Relaxed surfaces of MnCo (Imma)

Miller indices refer to the conventional cell with roughly a = 2.9 Å, b = 4.1 Å, c = 8.2 Å. A slab's termination, or an adsorbate's site, needn't be the most stable one. Unless it was free, the lattice is the bulk crystal's, which may come from another functional.

A (001) slab (6 Co and 6 Mn atoms, net moment 32.5 μB), relaxed in r2SCAN:
12
Lattice="2.8826 0 0 0 4.0981 0 0 0 24.9815" pbc="T T F"
Co 0 3.074 7.22
Mn 1.441 1.025 7.385
Mn 1.441 3.074 9.228
Co 0 1.025 9.455
Co 1.441 1.025 11.35
Mn 0 3.074 11.55
Mn 0 1.025 13.431
Co 1.441 3.074 13.632
Co 0 3.074 15.527
Mn 1.441 1.025 15.754
Mn 1.441 3.074 17.596
Co 0 1.025 17.761

A (011) slab (6 Co and 6 Mn atoms, net moment 33 μB), relaxed in r2SCAN:
12
Lattice="2.8826 0 0 1.4413 4.6705 0 0 0 24.309" pbc="T T F"
Mn 2.883 1.258 7.15
Co 2.883 3.998 8.139
Co 1.441 2.311 8.883
Mn 2.883 0.501 9.848
Mn 2.883 3.09 10.806
Co 1.441 1.226 11.752
Co 1.441 4.168 12.557
Mn 2.883 2.304 13.503
Mn 1.441 0.223 14.461
Co 1.441 3.083 15.426
Co 2.883 1.396 16.17
Mn 2.883 4.135 17.159

A (112) slab (10 Co and 10 Mn atoms, net moment 54.8 μB), relaxed in r2SCAN:
20
Lattice="4.8879 0 0 0.868 4.9346 0 0 0 22.6121" pbc="T T F"
Mn 1.259 0.614 7.133
Co 3.928 1.862 7.21
Mn 4.536 4.269 7.25
Co 1.896 3.023 7.379
Mn 5.273 2.447 9.21
Co 3.078 3.691 9.212
Mn 2.802 1.199 9.291
Co 1.001 4.897 9.301
Co 1.34 0.595 11.253
Mn 4.431 4.307 11.258
Co 4.167 1.804 11.359
Mn 1.945 3.027 11.354
Mn 2.706 1.2 13.321
Co 0.487 2.437 13.311
Co 3.298 3.642 13.4
Mn 1.103 4.887 13.402
Co 4.479 4.311 15.233
Co 1.58 0.536 15.403
Mn 1.84 3.065 15.362
Mn 4.249 1.785 15.479

A (013) slab (10 Co and 10 Mn atoms, net moment 54.7 μB), relaxed in r2SCAN:
20
Lattice="2.8826 0 0 1.4413 7.4433 0 0 0 25.0838" pbc="T T F"
Co 1.441 3.42 7.348
Mn 1.441 0.789 7.701
Mn 2.883 5.478 8.047
Co 2.883 2.45 8.837
Co 1.441 7.005 9.42
Mn 1.441 4.122 9.993
Mn 1.441 1.312 10.503
Co 2.883 5.921 10.993
Co 2.883 2.921 11.755
Mn 2.883 0.009 12.378
Mn 1.441 4.736 12.706
Co 1.441 1.825 13.328
Co 2.883 6.268 14.091
Mn 2.883 3.434 14.581
Mn 2.883 0.624 15.09
Co 1.441 5.185 15.663
Co 1.441 2.296 16.247
Mn 2.883 6.711 17.037
Mn 2.883 3.957 17.383
Co 2.883 1.326 17.735

A (010) slab (12 Co and 12 Mn atoms, net moment 65.8 μB), relaxed in r2SCAN:
24
Lattice="2.8826 0 0 0 8.3941 0 0 0 24.5253" pbc="T T F"
Mn 0 0.881 7.139
Mn 1.441 3.316 7.139
Co 0 5.394 7.243
Co 1.441 7.197 7.243
Co 1.441 1.143 9.155
Co 0 3.054 9.155
Mn 1.441 5.154 9.224
Mn 0 7.437 9.224
Mn 0 0.943 11.223
Mn 1.441 3.254 11.223
Co 0 5.345 11.265
Co 1.441 7.246 11.265
Co 1.441 1.148 13.26
Co 0 3.049 13.26
Mn 1.441 5.14 13.302
Mn 0 7.451 13.302
Mn 0 0.957 15.301
Mn 1.441 3.24 15.301
Co 0 5.34 15.37
Co 1.441 7.251 15.37
Co 1.441 1.197 17.283
Co 0 3 17.283
Mn 1.441 5.078 17.386
Mn 0 7.513 17.386

A (015) slab (14 Co and 14 Mn atoms, net moment 76.7 μB), relaxed in r2SCAN:
28
Lattice="2.8826 0 0 1.4413 11.0716 0 0 0 24.5589" pbc="T T F"
Mn 1.441 5.412 7.172
Co 2.883 0.654 7.732
Co 2.883 7.369 7.783
Mn 1.441 2.807 8.036
Mn 1.441 9.25 8.665
Co 2.883 4.616 9.062
Co 1.441 0.069 9.405
Mn 1.441 6.623 9.64
Mn 2.883 1.933 10.217
Co 2.883 8.418 10.622
Co 1.441 3.891 10.829
Mn 1.441 10.375 11.25
Mn 2.883 5.706 11.794
Co 1.441 1.126 12.178
Co 1.441 7.679 12.381
Mn 2.883 3.099 12.765
Mn 2.883 9.502 13.309
Co 1.441 4.913 13.729
Co 2.883 0.387 13.937
Mn 2.883 6.872 14.342
Mn 1.441 2.182 14.919
Co 1.441 8.736 15.154
Co 2.883 4.188 15.497
Mn 2.883 10.627 15.894
Mn 1.441 5.998 16.523
Co 2.883 1.436 16.776
Co 2.883 8.151 16.827
Mn 1.441 3.393 17.387

A (012) slab (16 Co and 16 Mn atoms, net moment 87.8 μB), relaxed in r2SCAN:
32
Lattice="2.8826 0 0 0 11.7319 0 0 0 25.8627" pbc="T T F"
Mn 0 4.171 7.228
Co 0 6.926 7.308
Mn 1.441 8.861 8.344
Co 1.441 5.681 8.57
Mn 1.441 11.653 8.557
Co 1.441 2.695 8.776
Co 0 1.339 9.998
Mn 0 4.332 10.046
Mn 0 7.161 10.01
Co 0 10.089 9.999
Co 1.441 8.723 11.353
Mn 1.441 11.591 11.411
Co 1.441 5.677 11.535
Mn 1.441 2.654 11.568
Co 0 4.29 12.848
Mn 0 7.237 12.836
Co 0 1.156 13.014
Mn 0 9.941 13.027
Mn 1.441 2.792 14.294
Co 1.441 11.501 14.327
Mn 1.441 5.588 14.452
Co 1.441 8.455 14.509
Mn 0 1.115 15.817
Co 0 4.108 15.865
Co 0 7.089 15.863
Mn 0 10.017 15.853
Co 1.441 2.751 17.087
Mn 1.441 5.525 17.305
Co 1.441 11.497 17.293
Mn 1.441 8.317 17.519
Mn 0 1.275 18.635
Co 0 10.252 18.555

A (100) slab (16 Co and 16 Mn atoms, net moment 88.5 μB), relaxed in r2SCAN:
32
Lattice="4.0981 0 0 0 8.3941 0 0 0 24.369" pbc="T T F"
Mn 1.025 1.019 7.079
Mn 3.074 7.375 7.079
Co 3.074 2.946 7.233
Co 1.025 5.448 7.233
Co 3.074 1.116 8.545
Co 1.025 7.278 8.545
Mn 1.025 3.268 8.573
Mn 3.074 5.126 8.573
Mn 1.025 0.95 10.021
Co 3.074 3.04 10.036
Co 1.025 5.355 10.036
Mn 3.074 7.444 10.021
Co 3.074 1.152 11.457
Mn 1.025 3.256 11.466
Mn 3.074 5.138 11.466
Co 1.025 7.242 11.457
Mn 1.025 0.941 12.903
Co 3.074 3.045 12.912
Co 1.025 5.349 12.912
Mn 3.074 7.453 12.903
Co 3.074 1.158 14.334
Mn 1.025 3.247 14.348
Mn 3.074 5.147 14.348
Co 1.025 7.237 14.334
Mn 1.025 0.929 15.796
Co 3.074 3.081 15.824
Co 1.025 5.313 15.824
Mn 3.074 7.465 15.796
Co 3.074 1.251 17.136
Co 1.025 7.143 17.136
Mn 1.025 3.178 17.29
Mn 3.074 5.216 17.29
